Relaxed structures from a DFT study of interstitial H in amorphous Ga-Zn oxide (Ga:Zn = 2:1)

They can include metastable forms and reference structures, such as a clean host or a free molecule. Learned potentials proposed many of the starting structures, and made any amorphous part.

A periodic cell (Ga48HO96Zn24, charge +1), relaxed in r2SCAN:
169
Lattice="12.7882 0 0 0 12.7882 0 0 0 12.7882" pbc="T T T"
Ga 10.451 10.344 0.041
O 12.477 1.601 0.051
O 8.537 10.205 0.095
Ga 5.707 3.436 0.173
O 8.883 6.509 0.157
Ga 2.251 7.685 0.202
O 5.974 5.291 0.368
O 7.088 2.25 0.526
O 0.819 6.512 0.545
O 11.204 12.002 0.537
Zn 7.068 6.92 0.718
O 3.666 0.697 0.818
Zn 4.94 9.06 0.831
Ga 0.139 0.036 0.958
Ga 11.907 3.2 1.032
Zn 1.927 4.743 1.126
O 3.955 7.383 1.155
O 10.947 9.047 1.22
O 1.548 9.062 1.297
O 7.995 12.72 1.274
Ga 4.329 11.848 1.403
Zn 9.924 0.309 1.602
Zn 12.586 8.097 1.623
O 5.786 10.692 1.579
Ga 7.577 10.924 1.566
Ga 9.585 5.836 1.687
O 10.491 2.097 1.819
O 0.77 3.426 1.838
O 10.85 4.556 1.811
O 5.028 3.247 1.918
Ga 7.024 1.308 2.146
Ga 4.005 1.781 2.29
O 8.249 4.689 2.352
O 7.46 7.81 2.392
Zn 9.322 8.703 2.438
Zn 6.352 4.583 2.527
O 5.425 0.534 2.686
Ga 9.486 3.332 2.748
O 2.534 5.632 2.739
O 0.439 12.688 2.749
Ga 3.942 6.782 2.943
Zn 2.468 9.545 2.909
O 3.278 11.454 2.871
O 10.023 7.009 3.033
O 8.452 10.308 3.043
O 8.005 2.213 3.404
O 10.263 12.377 3.385
O 5.478 5.969 3.452
O 0.147 7.402 3.455
O 2.763 1.959 3.605
O 3.915 8.534 3.597
Zn 0.946 3.015 3.692
Ga 1.862 12.089 3.845
Ga 11.857 0.104 4.046
Ga 1.336 6.086 4.042
Ga 6.865 7.134 3.959
O 1.21 10.367 4.098
Ga 11.303 7.365 4.29
O 12.328 1.835 4.396
Ga 8.964 11.467 4.366
Zn 5.578 12.357 4.395
O 9.877 3.623 4.605
O 7.532 12.645 4.551
O 0.402 4.665 4.718
O 10.891 9.116 4.732
Ga 8.262 1.448 5.106
O 7.745 5.982 5.113
Ga 12.549 9.949 5.085
O 2.659 6.58 5.242
Ga 4.614 9.002 5.229
O 5.317 10.721 5.321
Ga 3.178 1.663 5.413
Ga 9.335 5.216 5.378
O 6.072 7.923 5.427
O 1.993 0.175 5.481
Ga 11.092 2.505 5.521
O 12.133 11.761 5.516
O 4.907 1.051 5.586
O 10.96 6.133 5.607
O 9.938 1.08 5.84
O 9.395 11.103 6.086
Zn 3.189 4.991 6.217
O 2.656 3.137 6.313
O 0.245 8.669 6.312
Ga 12.416 5.122 6.398
O 7.458 2.289 6.587
Zn 6.394 6.322 6.614
Zn 10.007 9.318 6.552
Zn 2.014 7.571 6.829
O 3.6 8.96 6.782
O 11.742 3.445 6.916
Ga 10.66 12.298 6.934
Ga 5.965 1.254 7.086
Ga 5.674 10.981 7.099
Ga 0.973 12.724 7.085
O 9.056 4.871 7.192
O 4.902 5.176 7.154
O 1.263 5.562 7.291
O 12.121 0.762 7.375
O 9.269 7.906 7.634
O 6.701 12.412 7.583
O 11.223 10.542 7.833
O 1.208 11.036 7.791
O 4.028 11.56 7.824
Ga 8.383 3.322 7.909
Ga 0.018 9.502 7.958
O 6.264 9.555 8.079
Ga 2.835 10.124 8.092
O 2.083 0.957 8.213
Zn 2.174 2.893 8.184
O 11.674 5.909 8.213
Ga 9.865 6.215 8.231
Zn 4.934 8.206 8.411
O 4.873 1.649 8.505
Ga 11.763 2.272 8.481
O 6.717 7.03 8.454
O 1.586 8.644 8.551
O 9.825 2.469 8.724
Ga 7.837 8.575 8.689
Ga 3.667 0.279 8.831
O 3.498 6.986 8.785
H 11.879 7.495 8.84
O 9.92 12.498 8.767
Ga 4.372 5.38 8.906
Ga 0.516 5.3 8.954
O 7.133 3.687 9.146
O 11.74 8.428 9.119
O 0.381 3.454 9.224
O 8.475 10.291 9.257
O 3.143 4.076 9.377
Ga 10.215 10.754 9.401
Zn 7.186 11.756 9.39
Zn 7.158 5.558 9.728
Ga 9.235 1.079 9.775
O 3.663 9.578 9.763
Zn 6.054 2.312 9.925
O 9.145 5.751 9.877
Ga 2.4 7.898 10.072
O 7.38 0.824 10.17
O 12.015 1.414 10.16
O 1.016 6.255 10.393
O 5.351 5.517 10.493
O 8.332 8.181 10.61
O 3.761 12.468 10.563
Ga 4.434 10.772 10.94
O 6.287 10.796 10.937
Zn 12.207 8.716 10.966
O 11.019 10.363 11.048
Ga 0.26 2.621 11.099
Ga 3.317 3.534 11.116
O 2.042 2.25 11.308
Ga 9.503 6.883 11.276
O 9.567 0.796 11.544
O 4.959 2.728 11.463
O 1.268 8.815 11.45
Zn 11.383 0.343 11.613
O 11.299 7.086 11.622
O 3.392 7.403 11.566
Ga 7.365 9.412 11.581
Ga 12.687 5.892 11.842
Zn 2.666 0.545 11.937
O 12.345 4.09 12.055
Ga 4.588 6.11 12.123
Zn 7.78 0.894 12.153
O 6.197 8.26 12.415
O 3.265 4.744 12.499
Zn 1.771 10.344 12.534
O 1.222 12.117 12.496
O 3.787 10.571 12.721

A periodic cell (Ga48HO96Zn24, charge +1), relaxed in HSE06:
169
Lattice="12.7882 0 0 0 12.7882 0 0 0 12.7882" pbc="T T T"
Ga 10.452 10.355 0.035
O 12.482 1.603 0.058
O 8.54 10.221 0.093
Ga 5.706 3.438 0.177
O 8.877 6.493 0.155
Ga 2.247 7.684 0.202
O 5.957 5.291 0.363
O 7.084 2.254 0.529
O 0.818 6.513 0.536
O 11.199 12.011 0.534
Zn 7.062 6.916 0.714
O 3.683 0.694 0.821
Zn 4.941 9.069 0.802
Ga 0.131 0.036 0.962
Ga 11.901 3.202 1.03
Zn 1.919 4.756 1.134
O 3.946 7.405 1.158
O 10.952 9.061 1.208
O 1.549 9.059 1.293
O 7.996 12.727 1.275
Ga 4.324 11.843 1.403
Zn 9.925 0.309 1.62
Zn 12.589 8.105 1.631
O 5.788 10.704 1.566
Ga 7.577 10.935 1.563
Ga 9.569 5.83 1.692
O 10.492 2.098 1.823
O 0.756 3.438 1.838
O 10.825 4.546 1.796
O 5.033 3.236 1.919
Ga 7.024 1.311 2.144
Ga 4.014 1.77 2.295
O 8.241 4.683 2.361
O 7.474 7.792 2.397
Zn 9.323 8.706 2.421
Zn 6.342 4.572 2.546
O 5.434 0.536 2.694
Ga 9.484 3.33 2.747
O 2.535 5.652 2.742
O 0.432 12.697 2.752
Ga 3.945 6.795 2.933
Zn 2.462 9.547 2.912
O 3.264 11.458 2.862
O 10.042 7.014 3.009
O 8.456 10.316 3.034
O 8.009 2.201 3.404
O 5.477 5.98 3.443
O 10.267 12.374 3.395
O 0.144 7.395 3.461
O 2.773 1.962 3.603
O 3.895 8.529 3.62
Zn 0.935 3.013 3.686
Ga 1.852 12.085 3.841
Ga 1.341 6.091 4.048
Ga 6.87 7.128 3.959
Ga 11.858 0.103 4.055
O 1.188 10.372 4.078
Ga 11.299 7.354 4.284
O 12.321 1.832 4.402
Ga 8.967 11.464 4.367
Zn 5.591 12.358 4.407
O 9.872 3.619 4.606
O 7.541 12.641 4.559
O 0.41 4.669 4.718
O 10.903 9.099 4.749
Ga 8.267 1.443 5.106
O 7.751 5.982 5.113
Ga 12.549 9.949 5.088
Ga 4.618 8.998 5.236
O 2.651 6.572 5.256
O 5.313 10.716 5.329
Ga 3.177 1.658 5.407
Ga 9.333 5.206 5.386
O 6.076 7.922 5.417
O 1.988 0.174 5.474
Ga 11.086 2.503 5.519
O 12.134 11.758 5.516
O 4.902 1.046 5.593
O 10.96 6.117 5.593
O 9.94 1.079 5.84
O 9.408 11.101 6.081
Zn 3.207 4.982 6.203
O 2.67 3.132 6.306
O 0.267 8.691 6.318
Ga 12.415 5.114 6.39
O 7.459 2.277 6.586
Zn 6.395 6.332 6.617
Zn 10.012 9.316 6.56
Zn 2.02 7.57 6.841
O 3.613 8.961 6.793
O 11.738 3.441 6.911
Ga 10.665 12.294 6.938
Ga 5.966 1.243 7.084
Ga 5.668 10.971 7.104
Ga 0.979 12.725 7.087
O 9.049 4.867 7.195
O 4.902 5.185 7.161
O 1.241 5.561 7.295
O 12.125 0.758 7.377
O 9.266 7.902 7.643
O 6.692 12.402 7.579
O 11.229 10.545 7.837
O 1.219 11.044 7.799
O 4.031 11.554 7.835
Ga 8.381 3.315 7.905
Ga 0.031 9.515 7.958
O 6.273 9.556 8.084
Ga 2.84 10.121 8.098
O 2.093 0.96 8.202
Zn 2.17 2.9 8.176
O 11.656 5.916 8.21
Ga 9.852 6.211 8.237
Zn 4.935 8.213 8.437
O 4.884 1.63 8.507
Ga 11.761 2.27 8.478
O 6.714 7.037 8.461
O 1.595 8.657 8.562
O 9.823 2.461 8.711
Ga 7.84 8.574 8.696
Ga 3.667 0.275 8.829
O 3.491 6.986 8.793
H 11.869 7.504 8.816
O 9.927 12.495 8.774
Ga 0.489 5.307 8.949
Ga 4.358 5.381 8.905
O 7.14 3.676 9.144
O 11.755 8.434 9.104
O 0.374 3.461 9.217
O 8.488 10.287 9.258
O 3.153 4.062 9.379
Ga 10.223 10.751 9.401
Zn 7.195 11.75 9.382
Zn 7.151 5.548 9.719
Ga 9.238 1.08 9.77
O 3.674 9.576 9.767
Zn 6.057 2.304 9.924
O 9.135 5.756 9.882
Ga 2.397 7.897 10.078
O 7.391 0.817 10.169
O 12.02 1.429 10.158
O 0.999 6.252 10.387
O 5.34 5.516 10.484
O 8.341 8.19 10.616
O 3.752 12.464 10.559
Ga 4.44 10.778 10.934
O 6.289 10.79 10.93
Zn 12.204 8.702 10.956
O 11.017 10.355 11.047
Ga 0.263 2.633 11.09
Ga 3.319 3.524 11.115
O 2.038 2.25 11.308
Ga 9.497 6.879 11.281
O 9.571 0.845 11.538
O 4.965 2.738 11.464
O 1.268 8.81 11.451
Zn 11.376 0.385 11.627
O 11.293 7.077 11.614
O 3.386 7.391 11.571
Ga 7.374 9.42 11.582
Ga 12.682 5.891 11.839
Zn 2.662 0.542 11.943
O 12.346 4.09 12.053
Ga 4.572 6.087 12.109
Zn 7.79 0.909 12.154
O 6.216 8.272 12.418
O 3.257 4.733 12.495
Zn 1.775 10.341 12.532
O 1.226 12.115 12.52
O 3.792 10.577 12.712

A periodic cell (Ga48HO96Zn24, charge -1), relaxed in r2SCAN:
169
Lattice="12.7882 0 0 0 12.7882 0 0 0 12.7882" pbc="T T T"
O 8.456 10.644 0.028
O 12.509 1.51 0.141
Ga 5.519 3.49 0.144
O 9.063 6.186 0.077
Ga 2.345 7.566 0.071
O 6.109 5.318 0.299
O 6.981 2.37 0.532
Zn 5.218 9.057 0.522
Zn 7.349 6.896 0.582
O 11.161 11.968 0.609
O 3.672 0.712 0.763
Ga 0.068 12.68 0.944
O 11.589 6.698 1
O 4.127 7.432 0.981
Zn 2.111 4.61 1.135
Ga 11.91 3.051 1.217
O 1.522 8.876 1.196
Ga 4.304 11.831 1.3
O 7.963 0.097 1.379
O 10.835 9.342 1.42
O 5.774 10.715 1.465
Zn 9.928 0.267 1.612
Ga 7.546 11.079 1.565
Ga 9.985 5.916 1.703
Zn 12.435 8.268 1.697
O 10.407 2.064 1.899
O 4.978 3.292 1.948
O 0.861 3.381 1.876
Ga 6.947 1.458 2.153
O 10.972 4.427 2.204
Ga 3.965 1.791 2.268
O 7.42 7.899 2.27
Zn 6.505 4.589 2.409
O 8.383 4.832 2.357
Zn 9.267 8.81 2.488
O 5.385 0.57 2.661
O 2.548 5.799 2.655
O 3.201 11.41 2.707
Ga 9.472 3.397 2.814
Ga 4.061 6.826 2.763
Zn 2.449 9.492 2.774
O 0.426 12.631 2.757
O 8.31 10.415 3.096
O 9.873 7.08 3.189
O 5.541 5.961 3.334
O 7.854 2.409 3.429
O 0.173 7.521 3.547
O 3.91 8.525 3.505
O 10.245 12.432 3.464
O 2.752 1.957 3.612
Zn 0.936 3.051 3.753
Ga 6.925 7.13 3.845
Ga 1.873 12.046 3.813
Ga 1.376 6.181 4.022
Ga 11.877 0.083 4.066
O 1.338 10.288 4.117
Ga 11.287 7.405 4.289
O 12.307 1.833 4.442
Ga 8.875 11.602 4.378
Zn 5.582 12.472 4.363
O 7.495 0.038 4.588
O 0.488 4.726 4.73
O 10.972 9.203 4.682
O 9.742 3.54 4.775
Ga 8.23 1.655 5.11
O 7.72 5.978 5.082
Ga 4.611 9.05 5.113
Ga 12.65 9.947 5.087
O 5.248 10.806 5.212
O 2.623 6.634 5.311
O 6.049 7.928 5.308
Ga 3.133 1.665 5.426
Ga 9.33 5.253 5.412
O 2.005 0.146 5.452
O 12.311 11.773 5.51
O 4.886 1.115 5.602
Ga 11.066 2.448 5.607
O 10.987 6.105 5.561
O 9.829 1.106 5.934
O 9.261 11.168 6.092
Zn 3.086 5.001 6.224
O 2.593 3.145 6.31
Ga 12.436 5.122 6.413
O 0.194 8.719 6.415
Zn 10.112 9.469 6.421
Zn 6.305 6.253 6.459
O 7.417 2.442 6.624
O 3.583 9.042 6.69
O 11.824 3.414 6.928
Zn 1.928 7.572 6.885
Ga 5.611 11.154 6.978
Ga 0.796 12.711 6.966
Ga 5.945 1.371 7.09
O 4.862 5.143 7.111
Ga 10.342 12.378 7.153
O 9.061 5.013 7.264
O 11.948 0.734 7.445
O 1.25 5.523 7.373
O 9.296 8.009 7.375
O 6.673 12.511 7.553
O 3.97 11.674 7.728
O 6.286 9.659 7.77
O 11.099 10.679 7.801
O 1.155 11.089 7.81
Ga 8.428 3.417 7.927
Ga 12.734 9.598 8.037
Ga 2.801 10.218 7.967
O 1.96 1.021 8.102
O 11.656 5.913 8.139
Zn 4.958 8.261 8.103
Zn 2.002 2.992 8.179
Ga 9.931 6.431 8.226
Ga 7.761 8.631 8.208
O 6.678 7.116 8.281
O 4.836 1.732 8.501
Ga 11.775 2.303 8.553
O 1.579 8.698 8.587
O 9.842 2.497 8.722
O 3.557 7.05 8.653
Ga 3.564 0.391 8.75
O 9.422 12.408 8.833
Ga 4.349 5.395 8.863
Ga 0.397 5.406 9.062
O 7.222 3.792 9.203
O 0.296 3.531 9.338
O 11.584 8.825 9.3
Zn 7.405 11.866 9.295
O 3.103 4.119 9.377
O 8.455 9.844 9.483
Ga 10.323 10.242 9.513
O 3.784 9.695 9.606
Zn 7.189 5.693 9.669
O 8.984 6.439 9.825
Ga 9.238 1.16 9.856
Zn 6.106 2.376 9.902
Ga 2.74 8.136 9.974
H 1.137 6.241 10.134
O 7.387 0.927 10.243
O 11.987 1.374 10.195
O 5.401 5.53 10.387
O 3.668 12.518 10.47
Zn 12.589 8.114 10.681
O 6.386 10.877 10.745
Ga 4.554 10.914 10.812
Ga 3.317 3.464 11.066
O 11.579 6.541 11.053
O 10.96 10.983 11.053
O 1.971 2.271 11.345
Ga 0.134 2.535 11.277
O 4.947 2.648 11.392
Ga 9.81 6.98 11.41
O 3.55 7.337 11.422
O 1.449 8.696 11.368
Ga 7.728 9.582 11.404
Zn 11.258 0.079 11.496
O 9.636 1.121 11.627
O 9.54 8.776 11.575
Zn 2.591 0.532 11.924
Ga 4.73 6.083 12.063
O 6.592 8.293 12.146
Zn 7.842 1.065 12.223
O 12.125 3.924 12.27
Ga 12.377 5.717 12.506
Zn 1.829 10.253 12.494
O 3.61 4.554 12.556
O 3.858 10.543 12.552
O 1.27 12.01 12.553
Ga 10.339 10.256 12.697
O 1.356 6.043 12.783

A periodic cell (Ga48HO96Zn24, charge -1), relaxed in HSE06:
169
Lattice="12.7882 0 0 0 12.7882 0 0 0 12.7882" pbc="T T T"
O 8.461 10.616 0.038
O 12.509 1.505 0.143
Ga 5.521 3.489 0.149
O 9.062 6.223 0.084
Ga 2.352 7.566 0.074
O 6.095 5.32 0.288
O 6.978 2.374 0.546
Zn 5.218 9.06 0.504
Zn 7.335 6.904 0.581
O 11.161 11.971 0.606
O 3.692 0.706 0.768
Ga 0.064 12.678 0.945
O 11.591 6.686 1.005
O 4.112 7.457 0.995
Zn 2.099 4.628 1.144
Ga 11.904 3.045 1.21
O 1.521 8.876 1.19
Ga 4.299 11.82 1.295
O 7.97 0.093 1.372
O 10.835 9.334 1.404
O 5.778 10.724 1.455
Zn 9.936 0.265 1.63
Ga 7.548 11.079 1.564
Ga 9.98 5.918 1.701
Zn 12.435 8.259 1.694
O 10.408 2.065 1.903
O 4.97 3.293 1.941
O 0.846 3.388 1.873
Ga 6.96 1.449 2.155
O 10.954 4.422 2.178
Ga 3.98 1.783 2.272
O 8.375 4.824 2.348
O 7.423 7.898 2.275
Zn 6.494 4.587 2.417
Zn 9.268 8.811 2.481
O 5.4 0.579 2.671
O 2.546 5.81 2.666
O 3.195 11.413 2.702
Ga 9.469 3.397 2.807
Ga 4.056 6.838 2.764
Zn 2.448 9.492 2.772
O 0.421 12.628 2.759
O 8.32 10.425 3.093
O 9.878 7.082 3.185
O 5.537 5.973 3.325
O 7.868 2.392 3.433
O 3.896 8.523 3.527
O 10.257 12.426 3.477
O 2.763 1.964 3.604
O 0.165 7.515 3.553
Zn 0.926 3.049 3.746
Ga 6.921 7.132 3.843
Ga 1.865 12.038 3.809
Ga 1.371 6.185 4.028
Ga 11.885 0.078 4.08
O 1.327 10.287 4.104
Ga 11.282 7.402 4.29
O 12.303 1.827 4.447
Ga 8.889 11.599 4.385
Zn 5.593 12.476 4.375
O 7.506 0.027 4.596
O 0.488 4.729 4.728
O 10.985 9.192 4.707
O 9.749 3.553 4.761
Ga 8.232 1.642 5.114
O 7.723 5.983 5.073
Ga 4.614 9.053 5.119
Ga 12.658 9.943 5.094
O 5.245 10.806 5.219
O 2.604 6.633 5.321
O 6.046 7.927 5.301
O 2 0.149 5.441
Ga 3.129 1.664 5.414
Ga 9.329 5.254 5.404
O 12.328 11.767 5.516
O 4.878 1.116 5.603
Ga 11.057 2.451 5.596
O 10.984 6.101 5.556
O 9.828 1.115 5.936
O 9.293 11.173 6.094
Zn 3.088 4.998 6.213
O 2.599 3.142 6.301
Ga 12.429 5.113 6.404
O 0.207 8.745 6.437
Zn 10.131 9.475 6.448
Zn 6.307 6.253 6.453
O 7.414 2.432 6.62
O 3.593 9.046 6.698
O 11.822 3.405 6.918
Zn 1.921 7.576 6.897
Ga 5.601 11.148 6.985
Ga 0.795 12.71 6.966
Ga 5.938 1.369 7.085
O 4.854 5.155 7.111
Ga 10.332 12.377 7.189
O 9.046 5.014 7.251
O 1.231 5.526 7.37
O 9.299 8.01 7.393
O 11.943 0.723 7.452
O 6.651 12.511 7.551
O 3.966 11.669 7.733
O 6.292 9.657 7.759
O 1.163 11.1 7.822
Ga 8.424 3.418 7.915
O 11.079 10.67 7.862
Ga 2.803 10.215 7.973
O 1.965 1.018 8.092
O 11.635 5.894 8.134
Zn 4.96 8.262 8.104
Ga 12.744 9.623 8.053
Zn 2.006 2.988 8.17
Ga 9.917 6.418 8.223
Ga 7.758 8.631 8.204
O 6.678 7.12 8.275
O 4.834 1.724 8.496
Ga 11.768 2.3 8.549
O 1.597 8.718 8.601
Ga 3.561 0.388 8.746
O 9.842 2.531 8.728
O 3.555 7.053 8.666
O 9.376 12.475 8.816
Ga 4.335 5.395 8.858
Ga 0.374 5.386 9.046
O 7.219 3.79 9.185
O 0.295 3.523 9.323
O 11.632 8.795 9.307
Zn 7.419 11.901 9.291
O 3.102 4.115 9.38
O 8.455 9.833 9.481
O 3.805 9.702 9.609
Ga 10.333 10.129 9.573
Zn 7.187 5.687 9.657
O 8.985 6.43 9.827
Ga 9.224 1.202 9.857
Zn 6.093 2.385 9.899
Ga 2.768 8.151 9.985
H 1.105 6.25 10.118
O 11.985 1.379 10.191
O 7.383 0.957 10.261
O 5.396 5.526 10.37
O 3.67 12.52 10.464
Zn 12.654 8.02 10.64
O 6.398 10.894 10.737
Ga 4.568 10.929 10.808
Ga 3.308 3.462 11.069
O 11.569 6.516 11.067
O 10.949 10.983 11.055
O 1.968 2.268 11.345
Ga 0.131 2.522 11.282
O 4.944 2.667 11.396
Ga 9.812 6.984 11.406
O 3.566 7.336 11.432
O 1.473 8.685 11.367
Ga 7.732 9.594 11.393
Zn 11.241 0.079 11.483
O 9.566 8.789 11.524
O 9.64 1.147 11.619
Zn 2.596 0.529 11.931
Ga 4.72 6.056 12.039
O 6.605 8.31 12.137
Zn 7.852 1.086 12.228
O 12.133 3.914 12.268
O 3.594 4.556 12.549
Ga 12.373 5.703 12.517
Zn 1.832 10.25 12.49
O 3.867 10.553 12.542
O 1.276 12.008 12.57
Ga 10.345 10.263 12.698
O 1.349 6.053 12.782

A periodic cell (Ga48HO96Zn24, charge +1), relaxed in r2SCAN:
169
Lattice="12.7882 0 0 0 12.7882 0 0 0 12.7882" pbc="T T T"
O 12.433 1.563 0.09
O 8.483 10.646 0.057
Ga 5.689 3.455 0.155
O 8.942 6.267 0.175
Ga 2.331 7.708 0.179
O 5.991 5.318 0.315
Zn 5.148 9.096 0.533
O 7.088 2.317 0.551
O 0.976 6.473 0.575
Zn 7.17 6.941 0.618
O 11.179 11.891 0.613
O 3.695 0.698 0.769
Ga 0.049 12.747 0.933
O 4.126 7.454 1.046
Ga 11.899 3.17 1.08
Zn 1.985 4.714 1.172
O 10.942 9.023 1.264
O 1.604 9.053 1.281
Ga 4.332 11.833 1.328
O 8.002 0.056 1.409
O 5.792 10.705 1.526
Zn 9.971 0.29 1.575
Zn 12.621 8.127 1.62
Ga 7.569 11.042 1.599
O 0.81 3.385 1.812
Ga 9.628 5.819 1.787
O 10.489 2.092 1.901
O 4.988 3.285 1.9
O 10.907 4.544 1.946
Ga 7.006 1.408 2.194
Ga 3.99 1.782 2.256
O 7.531 7.777 2.352
Zn 6.398 4.538 2.524
O 8.286 4.695 2.453
Zn 9.376 8.741 2.516
O 5.414 0.587 2.685
O 2.681 5.686 2.707
O 0.427 12.685 2.74
Ga 9.511 3.329 2.847
Ga 4.105 6.826 2.81
O 3.273 11.457 2.794
Zn 2.544 9.542 2.878
O 10.018 7.002 3.144
O 8.412 10.331 3.064
O 5.562 5.959 3.445
O 0.198 7.368 3.444
O 10.231 12.435 3.444
O 7.937 2.306 3.495
O 2.764 1.925 3.596
Zn 0.932 2.875 3.633
O 3.913 8.479 3.62
Ga 1.864 12.069 3.801
Ga 6.958 7.118 3.944
Ga 1.449 6.097 3.982
Ga 11.868 0.057 4.055
O 1.286 10.323 4.098
Ga 11.375 7.336 4.321
Ga 8.897 11.539 4.359
Zn 5.518 12.398 4.359
O 12.305 1.79 4.481
O 0.526 4.601 4.548
O 7.459 12.695 4.584
O 9.881 3.601 4.721
O 10.97 9.123 4.659
Ga 12.629 9.944 5.099
Ga 8.164 1.498 5.167
O 7.809 6.007 5.182
Ga 4.612 8.991 5.238
O 2.614 6.522 5.344
O 5.209 10.759 5.259
O 1.963 0.153 5.448
Ga 3.123 1.643 5.425
O 6.099 7.925 5.394
Ga 9.392 5.22 5.481
O 12.238 11.748 5.521
O 4.866 1.07 5.623
Ga 11.037 2.388 5.62
O 11.07 6.083 5.667
O 9.797 1.063 5.954
Zn 3.286 4.928 6.126
O 9.283 11.101 6.072
Ga 12.528 4.93 6.157
O 2.612 3.148 6.306
O 0.179 8.665 6.374
Zn 10.076 9.368 6.403
Zn 6.343 6.304 6.566
O 7.396 2.372 6.658
O 3.533 8.962 6.761
O 11.736 3.439 6.933
Zn 1.939 7.538 6.882
Ga 5.551 11.123 7.019
Ga 0.811 12.658 6.978
Ga 5.903 1.323 7.129
O 4.932 5.111 7.143
Ga 10.399 12.293 7.105
O 9.106 4.913 7.328
O 0.995 5.602 7.314
O 11.951 0.71 7.405
O 9.198 7.966 7.426
O 6.653 12.464 7.58
O 6.168 9.625 7.846
O 11.11 10.58 7.76
O 1.126 11.027 7.813
O 3.917 11.611 7.771
Ga 8.381 3.333 7.994
Ga 12.714 9.516 8.024
O 1.953 0.964 8.105
Ga 2.763 10.131 8.069
Zn 2.055 2.897 8.179
Ga 7.663 8.654 8.238
Ga 9.678 6.381 8.317
O 6.636 7.107 8.415
Zn 4.832 8.265 8.4
Ga 11.747 2.22 8.543
O 4.812 1.676 8.551
O 1.503 8.636 8.6
O 9.818 2.405 8.747
O 3.417 6.945 8.689
Ga 3.539 0.326 8.787
O 11.47 6.233 8.762
Ga 4.301 5.348 8.863
O 9.545 12.278 8.867
Ga 0.347 5.29 8.982
H 11.632 7.213 9.01
O 0.261 3.455 9.259
O 7.179 3.757 9.257
O 3.088 4.042 9.347
O 11.529 8.718 9.291
Zn 7.338 11.813 9.319
Ga 10.261 10.28 9.45
O 8.403 9.893 9.455
O 3.717 9.566 9.664
Zn 7.081 5.646 9.802
Ga 9.268 1.037 9.873
Zn 6.073 2.312 9.955
O 8.9 6.323 9.99
Ga 2.351 7.798 10.046
O 7.404 0.877 10.25
O 11.986 1.295 10.179
O 5.278 5.521 10.436
O 1.078 6.185 10.377
O 3.667 12.454 10.493
Ga 4.496 10.813 10.808
O 6.342 10.857 10.795
Zn 12.273 8.739 11.039
Ga 3.265 3.492 11.089
O 11.158 10.727 11.053
Ga 0.164 2.475 11.224
O 1.989 2.206 11.261
Ga 7.664 9.603 11.443
Zn 11.353 12.706 11.444
O 4.93 2.743 11.452
Ga 9.717 7.016 11.507
O 3.438 7.399 11.507
O 1.332 8.792 11.458
O 9.409 8.802 11.545
O 9.667 0.86 11.634
O 11.522 7.05 11.761
Zn 2.636 0.521 11.926
Ga 0.055 5.808 11.9
O 12.341 4.048 12.093
Ga 4.564 6.059 12.096
Zn 7.871 0.929 12.243
O 6.522 8.328 12.188
O 3.253 4.713 12.473
Zn 1.837 10.346 12.505
O 1.218 12.09 12.508
O 3.857 10.564 12.604
Ga 10.332 10.184 12.732
